Relaxed structures from a DFT study of AlCl3 adsorbed on fluorinated monoclinic HfO2(-111), with 18.3 F per nm²

They can include metastable forms and reference structures, such as a clean host or a free molecule. Learned potentials proposed many of the starting structures, and made any amorphous part.

A slab (AlCl3F48Hf36O48), relaxed in r2SCAN+rVV10 with the first 48 atoms held:
136
Lattice="11.8704 0 0 -4.9449 11.0328 0 0 0 32" pbc="T T F"
F 9.338 1.95 5.002
F 3.736 5.632 5
F -1.868 9.308 5
F 0.893 5.012 5.549
F 6.496 1.331 5.55
F 7.156 8.689 5.55
F 2.478 2.905 5.79
F 8.741 6.584 5.793
F 3.136 10.257 5.793
F -0.059 2.375 5.91
F 6.208 6.051 5.912
F 0.603 9.726 5.913
F 7.902 3.656 6.112
F 2.297 7.333 6.113
F -3.308 11.009 6.113
F 10.588 0.273 6.436
F 4.982 3.952 6.436
F -0.624 7.63 6.437
O 4.238 0.622 6.831
Hf 9.644 2.478 6.787
O -1.368 4.301 6.831
Hf 4.039 6.155 6.787
O 4.898 7.978 6.832
Hf -1.566 9.832 6.787
Hf 6.326 0.195 7.047
Hf 0.721 3.875 7.045
Hf 6.986 7.552 7.046
Hf 3.796 2.488 7.232
Hf -1.809 6.166 7.234
Hf 4.457 9.844 7.234
F 8.348 0.873 7.5
F 2.743 4.551 7.499
F -2.862 8.229 7.502
Hf 0.484 0.349 7.714
Hf 6.749 4.027 7.713
Hf 1.143 7.705 7.713
F 1.806 2.053 7.871
O 5.873 2.157 7.941
F 8.072 5.729 7.873
O 0.267 5.835 7.941
F 2.467 9.407 7.875
O 6.533 9.512 7.942
O -0.677 2.062 8.205
O 5.588 5.74 8.205
O -0.017 9.419 8.206
O 8.494 3.226 8.455
O 2.889 6.904 8.455
O -2.716 10.583 8.455
O 3.813 2.917 9.152
O -1.791 6.622 9.169
O 4.462 10.283 9.215
O 6.602 0.135 9.487
O 1.024 3.88 9.46
O 7.255 7.601 9.511
O 0.219 0.252 9.819
O 6.462 3.948 9.794
O 0.888 7.616 9.819
Hf 5.536 1.951 10.063
O -1.377 4.081 10.148
Hf -0.123 5.649 10.092
Hf 6.14 9.362 10.151
O 4.215 0.407 10.258
Hf -0.289 2.315 10.267
Hf 5.992 6.003 10.286
O 4.857 7.796 10.283
Hf 0.383 9.66 10.296
Hf 8.525 3.462 10.487
Hf 2.93 7.147 10.5
Hf -2.668 10.826 10.508
O 9.676 1.676 10.582
O 4.036 5.361 10.555
O -1.566 9.046 10.562
Hf 2.758 3.794 10.677
Hf -2.858 7.484 10.742
Hf 8.345 0.147 10.815
O 8.016 5.543 10.944
O 1.754 1.857 11.007
O 7.286 1.908 11.14
O 2.422 9.182 11.099
O 1.628 5.556 11.336
O -3.947 9.298 11.381
O 4.418 2.804 11.589
O -1.185 6.496 11.643
O 5.066 10.252 11.778
O -0.226 2.639 12.347
O 6.067 6.322 12.327
O 9.153 3.921 12.449
O 0.427 9.995 12.38
O 2.687 0.097 12.63
O 3.291 7.259 12.598
F 6.413 3.858 12.75
O 2.46 3.623 12.867
O -3.234 7.291 12.893
F 0.763 7.381 12.971
F 0.186 0.141 13.058
Hf 1.537 1.816 13.093
Hf 7.791 5.386 13.059
O 2.932 10.942 13.091
Hf 2.165 9.002 13.179
F 5.718 1.38 13.255
F 6.278 8.613 13.39
Hf 4.577 3.31 13.493
F -0.059 5.003 13.496
Hf 2.044 5.615 13.602
Hf -1.224 6.977 13.632
O -1.555 8.916 13.801
Hf -3.613 9.325 13.772
Hf 5.078 10.679 13.766
Hf -1.442 3.335 13.856
Hf -0.632 10.697 13.935
O 9.587 1.555 14.003
O 4.08 5.174 13.972
Hf 4.97 6.979 13.983
F 4.034 8.963 14.237
F 3.44 1.787 14.356
F -2.372 5.423 14.428
F 8.095 3.395 14.557
Hf 7.425 1.458 14.685
F 0.409 2.339 14.688
F 6.682 5.84 14.68
F 0.867 9.324 14.708
F 2.45 7.232 14.8
F -2.643 10.732 15.005
F 5.779 2.945 15.084
F 6.516 10.244 15.1
F 1.763 4.678 15.235
F -0.278 6.815 15.291
F -3.663 8.175 15.28
F 5.695 0.49 15.416
F 3.545 10.974 15.48
F 5.094 7.348 15.834
F -1.537 3.499 15.954
Cl 7.765 2.157 17.151
Al 9.905 2.781 17.509
Cl 11.052 1.055 17.681
Cl 9.877 4.273 18.945

A slab (AlCl3F48Hf36O48), relaxed in r2SCAN+rVV10 with the first 48 atoms held:
136
Lattice="11.8704 0 0 -4.9449 11.0328 0 0 0 32" pbc="T T F"
F 9.338 1.95 5.002
F 3.736 5.632 5
F -1.868 9.308 5
F 0.893 5.012 5.549
F 6.496 1.331 5.55
F 7.156 8.689 5.55
F 2.478 2.905 5.79
F 8.741 6.584 5.793
F 3.136 10.257 5.793
F -0.059 2.375 5.91
F 6.208 6.051 5.912
F 0.603 9.726 5.913
F 7.902 3.656 6.112
F 2.297 7.333 6.113
F -3.308 11.009 6.113
F 10.588 0.273 6.436
F 4.982 3.952 6.436
F -0.624 7.63 6.437
O 4.238 0.622 6.831
Hf 9.644 2.478 6.787
O -1.368 4.301 6.831
Hf 4.039 6.155 6.787
O 4.898 7.978 6.832
Hf -1.566 9.832 6.787
Hf 6.326 0.195 7.047
Hf 0.721 3.875 7.045
Hf 6.986 7.552 7.046
Hf 3.796 2.488 7.232
Hf -1.809 6.166 7.234
Hf 4.457 9.844 7.234
F 8.348 0.873 7.5
F 2.743 4.551 7.499
F -2.862 8.229 7.502
Hf 0.484 0.349 7.714
Hf 6.749 4.027 7.713
Hf 1.143 7.705 7.713
F 1.806 2.053 7.871
O 5.873 2.157 7.941
F 8.072 5.729 7.873
O 0.267 5.835 7.941
F 2.467 9.407 7.875
O 6.533 9.512 7.942
O -0.677 2.062 8.205
O 5.588 5.74 8.205
O -0.017 9.419 8.206
O 8.494 3.226 8.455
O 2.889 6.904 8.455
O -2.716 10.583 8.455
O 3.802 2.909 9.159
O -1.784 6.601 9.179
O 4.463 10.295 9.188
O 6.597 0.155 9.474
O 1.018 3.865 9.479
O 7.255 7.6 9.492
O 0.22 0.249 9.819
O 6.473 3.955 9.803
O 0.872 7.599 9.82
Hf 5.539 1.974 10.064
Hf -0.099 5.632 10.108
Hf 6.109 9.352 10.12
O -1.372 4.087 10.22
O 4.843 7.781 10.222
O 4.228 0.417 10.277
Hf -0.275 2.302 10.308
Hf 5.972 6.008 10.289
Hf 0.38 9.661 10.288
Hf 8.535 3.469 10.52
O 4.032 5.356 10.547
Hf 2.922 7.124 10.507
Hf -2.653 10.85 10.474
O 9.672 1.676 10.56
O -1.573 9.043 10.553
Hf 2.746 3.78 10.723
Hf -2.856 7.47 10.703
Hf 8.35 0.15 10.77
O 8.005 5.575 10.95
O 1.799 1.814 11.04
O 2.403 9.195 11.028
O 7.285 1.914 11.17
O 1.645 5.534 11.345
O -3.962 9.284 11.348
O 4.453 2.886 11.581
O -1.194 6.528 11.677
O 5.014 10.16 11.713
O 6.049 6.39 12.34
O -0.195 2.571 12.35
O 0.409 9.939 12.395
O 9.036 3.928 12.509
O 3.323 7.336 12.588
O -2.264 10.966 12.614
F 0.069 0.075 12.919
O 2.438 3.551 12.92
F 6.444 3.844 12.887
O -3.212 7.359 12.91
F 0.824 7.396 12.852
O 2.903 10.943 13.009
F 5.616 1.35 13.113
Hf 7.78 5.457 13.052
Hf 2.188 9.009 13.096
Hf 1.487 1.713 13.178
F -0.066 4.897 13.32
Hf 4.528 3.286 13.504
Hf -3.546 9.401 13.45
Hf -1.125 6.974 13.63
F 6.29 8.728 13.563
O 9.506 1.577 13.72
Hf 5.024 10.709 13.719
Hf 1.973 5.539 13.767
Hf -1.449 3.335 13.938
O 4.094 5.155 13.944
Hf 4.913 6.999 14.039
O -1.58 8.898 13.961
Hf -0.555 10.647 14.008
Hf 7.42 1.56 14.336
F 3.476 1.671 14.342
F -2.341 5.497 14.347
F 3.928 9.067 14.334
F 1.646 0.042 14.702
F 0.325 2.256 14.7
F 6.697 5.9 14.695
F 0.936 9.197 14.688
F 8.217 3.34 14.84
F 2.765 7.041 14.898
F 0.331 6.506 14.951
F 5.805 2.875 15.052
F 5.876 0.456 15.234
F 1.87 4.418 15.286
F 6.059 10.625 15.312
F -3.784 8.702 15.412
F 8.335 0.391 15.569
F -1.27 3.758 15.781
F 5.21 7.48 15.847
Cl -1.266 10.355 16.592
Cl -1.847 6.981 16.82
Al -2.855 8.834 16.91
Cl -4.058 9.355 18.503

A slab (AlCl3F48Hf36O48), relaxed in r2SCAN+rVV10 with the first 48 atoms held:
136
Lattice="11.8704 0 0 -4.9449 11.0328 0 0 0 32" pbc="T T F"
F 9.338 1.95 5.002
F 3.736 5.632 5
F -1.868 9.308 5
F 0.893 5.012 5.549
F 6.496 1.331 5.55
F 7.156 8.689 5.55
F 2.478 2.905 5.79
F 8.741 6.584 5.793
F 3.136 10.257 5.793
F -0.059 2.375 5.91
F 6.208 6.051 5.912
F 0.603 9.726 5.913
F 7.902 3.656 6.112
F 2.297 7.333 6.113
F -3.308 11.009 6.113
F 10.588 0.273 6.436
F 4.982 3.952 6.436
F -0.624 7.63 6.437
O 4.238 0.622 6.831
Hf 9.644 2.478 6.787
O -1.368 4.301 6.831
Hf 4.039 6.155 6.787
O 4.898 7.978 6.832
Hf -1.566 9.832 6.787
Hf 6.326 0.195 7.047
Hf 0.721 3.875 7.045
Hf 6.986 7.552 7.046
Hf 3.796 2.488 7.232
Hf -1.809 6.166 7.234
Hf 4.457 9.844 7.234
F 8.348 0.873 7.5
F 2.743 4.551 7.499
F -2.862 8.229 7.502
Hf 0.484 0.349 7.714
Hf 6.749 4.027 7.713
Hf 1.143 7.705 7.713
F 1.806 2.053 7.871
O 5.873 2.157 7.941
F 8.072 5.729 7.873
O 0.267 5.835 7.941
F 2.467 9.407 7.875
O 6.533 9.512 7.942
O -0.677 2.062 8.205
O 5.588 5.74 8.205
O -0.017 9.419 8.206
O 8.494 3.226 8.455
O 2.889 6.904 8.455
O -2.716 10.583 8.455
O 3.815 2.91 9.166
O -1.796 6.594 9.167
O 4.473 10.271 9.191
O 6.615 0.204 9.507
O 0.993 3.872 9.462
O 7.255 7.568 9.488
O 0.21 0.252 9.821
O 6.479 3.925 9.814
O 0.871 7.612 9.811
Hf 5.507 1.971 10.093
Hf -0.101 5.644 10.079
Hf 6.149 9.341 10.127
O -1.4 4.098 10.242
O 4.209 0.423 10.265
Hf -0.292 2.314 10.292
Hf 5.973 5.992 10.281
O 4.867 7.775 10.287
Hf 0.374 9.674 10.298
O 9.634 1.688 10.545
Hf 8.532 3.476 10.51
O 4.029 5.358 10.516
Hf 2.916 7.134 10.499
O -1.572 9.043 10.54
Hf -2.678 10.827 10.515
Hf 2.739 3.81 10.704
Hf -2.861 7.487 10.708
Hf 8.369 0.126 10.765
O 1.765 1.856 10.983
O 8.004 5.535 10.992
O 2.439 9.191 10.993
O 1.632 5.572 11.3
O -3.955 9.263 11.341
O 7.253 1.904 11.362
O 4.431 2.872 11.627
O -1.166 6.528 11.626
O 5.083 10.209 11.719
O -0.251 2.607 12.338
O 0.427 9.953 12.341
O 5.978 6.23 12.35
O 2.626 0.043 12.624
O 8.934 3.771 12.586
O 3.282 7.304 12.596
O 2.37 3.646 12.849
O -3.219 7.282 12.827
F 0.148 0.108 12.905
F 6.433 3.748 12.935
F 0.837 7.414 12.91
O 3.026 10.967 12.918
Hf 1.486 1.78 13.071
Hf 7.76 5.443 13.096
Hf 2.149 9.113 13.061
F 5.462 1.261 13.308
F -0.09 4.911 13.322
F 6.228 8.535 13.323
Hf 4.426 3.284 13.575
Hf -1.143 6.947 13.563
Hf 7.516 1.919 13.715
Hf -3.611 9.26 13.717
Hf 5.156 10.66 13.716
Hf 1.936 5.598 13.771
O 9.6 1.509 13.912
Hf 4.862 6.975 13.947
O -1.519 8.826 13.873
Hf -1.408 3.326 14.019
O 4.031 5.162 13.978
Hf -0.722 10.672 14.067
F 3.986 9.023 14.193
F 3.22 1.835 14.38
F -2.35 5.51 14.385
F 0.319 2.104 14.677
F 6.582 5.884 14.698
F 1.028 9.477 14.686
F 8.29 3.426 14.864
F 2.795 7.048 14.946
F 6.723 10.153 14.939
F 5.711 2.959 15.033
F 0.231 6.558 14.992
F -2.734 10.66 14.954
F 7.191 0.872 15.23
F 1.788 4.429 15.249
F 8.186 8.047 15.189
F 4.588 0.196 15.825
F -1.096 3.824 15.808
F 5.284 7.719 15.838
Cl 4.462 10.685 16.422
Al 5.073 8.746 17.305
Cl 6.932 8.884 18.219
Cl 3.441 7.888 18.274

A slab (F48Hf36O48), relaxed in r2SCAN+rVV10 with the first 48 atoms held:
132
Lattice="11.8704 0 0 -4.9449 11.0328 0 0 0 28" pbc="T T F"
F 9.338 1.95 5.002
F 3.736 5.632 5
F -1.868 9.308 5
F 6.496 1.331 5.55
F 0.893 5.012 5.549
F 7.156 8.689 5.55
F 2.478 2.905 5.79
F 8.741 6.584 5.793
F 3.136 10.257 5.793
F -0.059 2.375 5.91
F 6.208 6.051 5.912
F 0.603 9.726 5.913
F 7.902 3.656 6.112
F 2.297 7.333 6.113
F -3.308 11.009 6.113
F 10.588 0.273 6.436
F 4.982 3.952 6.436
F -0.624 7.63 6.437
O 4.238 0.622 6.831
Hf 9.644 2.478 6.787
O -1.368 4.301 6.831
Hf 4.039 6.155 6.787
O 4.898 7.978 6.832
Hf -1.566 9.832 6.787
Hf 6.326 0.195 7.047
Hf 0.721 3.875 7.045
Hf 6.986 7.552 7.046
Hf 3.796 2.488 7.232
Hf -1.809 6.166 7.234
Hf 4.457 9.844 7.234
F 8.348 0.873 7.5
F 2.743 4.551 7.499
F -2.862 8.229 7.502
Hf 0.484 0.349 7.714
Hf 6.749 4.027 7.713
Hf 1.143 7.705 7.713
F 1.806 2.053 7.871
O 5.873 2.157 7.941
F 8.072 5.729 7.873
O 0.267 5.835 7.941
F 2.467 9.407 7.875
O 6.533 9.512 7.942
O -0.677 2.062 8.205
O 5.588 5.74 8.205
O -0.017 9.419 8.206
O 8.494 3.226 8.455
O 2.889 6.904 8.455
O -2.716 10.583 8.455
O 3.806 2.915 9.156
O -1.789 6.601 9.17
O 4.462 10.291 9.19
O 6.59 0.149 9.457
O 1.009 3.872 9.465
O 7.252 7.574 9.477
O 0.212 0.248 9.816
O 6.468 3.948 9.803
O 0.886 7.615 9.82
Hf 5.522 1.962 10.063
Hf -0.103 5.638 10.085
Hf 6.152 9.339 10.106
O -1.375 4.082 10.234
O 4.217 0.41 10.288
Hf -0.287 2.304 10.288
Hf 5.979 5.994 10.291
O 4.863 7.791 10.266
Hf 0.377 9.661 10.289
Hf 8.527 3.463 10.521
O 4.026 5.368 10.53
Hf 2.928 7.143 10.512
O -1.569 9.037 10.547
Hf -2.675 10.816 10.503
O 9.662 1.674 10.56
Hf 8.334 0.149 10.748
Hf 2.746 3.808 10.696
Hf -2.872 7.483 10.717
O 1.774 1.84 10.993
O 8.015 5.545 10.965
O 7.274 1.895 11.149
O 2.42 9.219 11.059
O 1.639 5.561 11.325
O -3.962 9.267 11.321
O 4.436 2.873 11.592
O -1.181 6.518 11.631
O 5.048 10.23 11.708
O 6.012 6.258 12.345
O -0.257 2.495 12.364
O 0.41 9.925 12.381
O 2.676 0.02 12.636
O 9.046 3.865 12.56
O 3.339 7.36 12.597
O 2.41 3.603 12.865
F 6.458 3.77 12.911
O -3.23 7.309 12.862
F 0.827 7.368 12.906
F 0.218 0.022 12.982
Hf 1.526 1.765 13.084
Hf 7.769 5.411 13.075
Hf 2.179 9.017 13.139
O 2.931 10.945 13.131
F 5.609 1.319 13.183
F -0.104 4.858 13.322
F 6.229 8.571 13.369
Hf 4.532 3.286 13.511
Hf -1.168 6.897 13.572
Hf 5.146 10.611 13.649
Hf 1.918 5.54 13.775
Hf -3.608 9.247 13.797
O -1.525 8.801 13.918
Hf -0.661 10.629 13.939
Hf 10.404 3.217 13.965
O 4.022 5.133 13.989
Hf 4.893 6.947 14.028
O 9.569 1.404 14.097
F 3.384 1.77 14.347
F -2.417 5.531 14.442
F 3.985 9.09 14.384
Hf 7.351 1.471 14.532
F 0.401 2.089 14.694
F 6.629 5.795 14.694
F 0.949 9.264 14.714
F 8.211 3.262 14.873
F 2.676 7.085 14.873
F 0.184 6.503 15.005
F -2.63 10.651 15.019
F 5.786 2.865 15.095
F 6.537 10.223 15.06
F 1.773 4.41 15.277
F 8.123 8.116 15.302
F 5.495 0.456 15.35
F -1.161 3.776 15.748
F 5.164 7.423 15.841
F 7.946 0.509 16.022
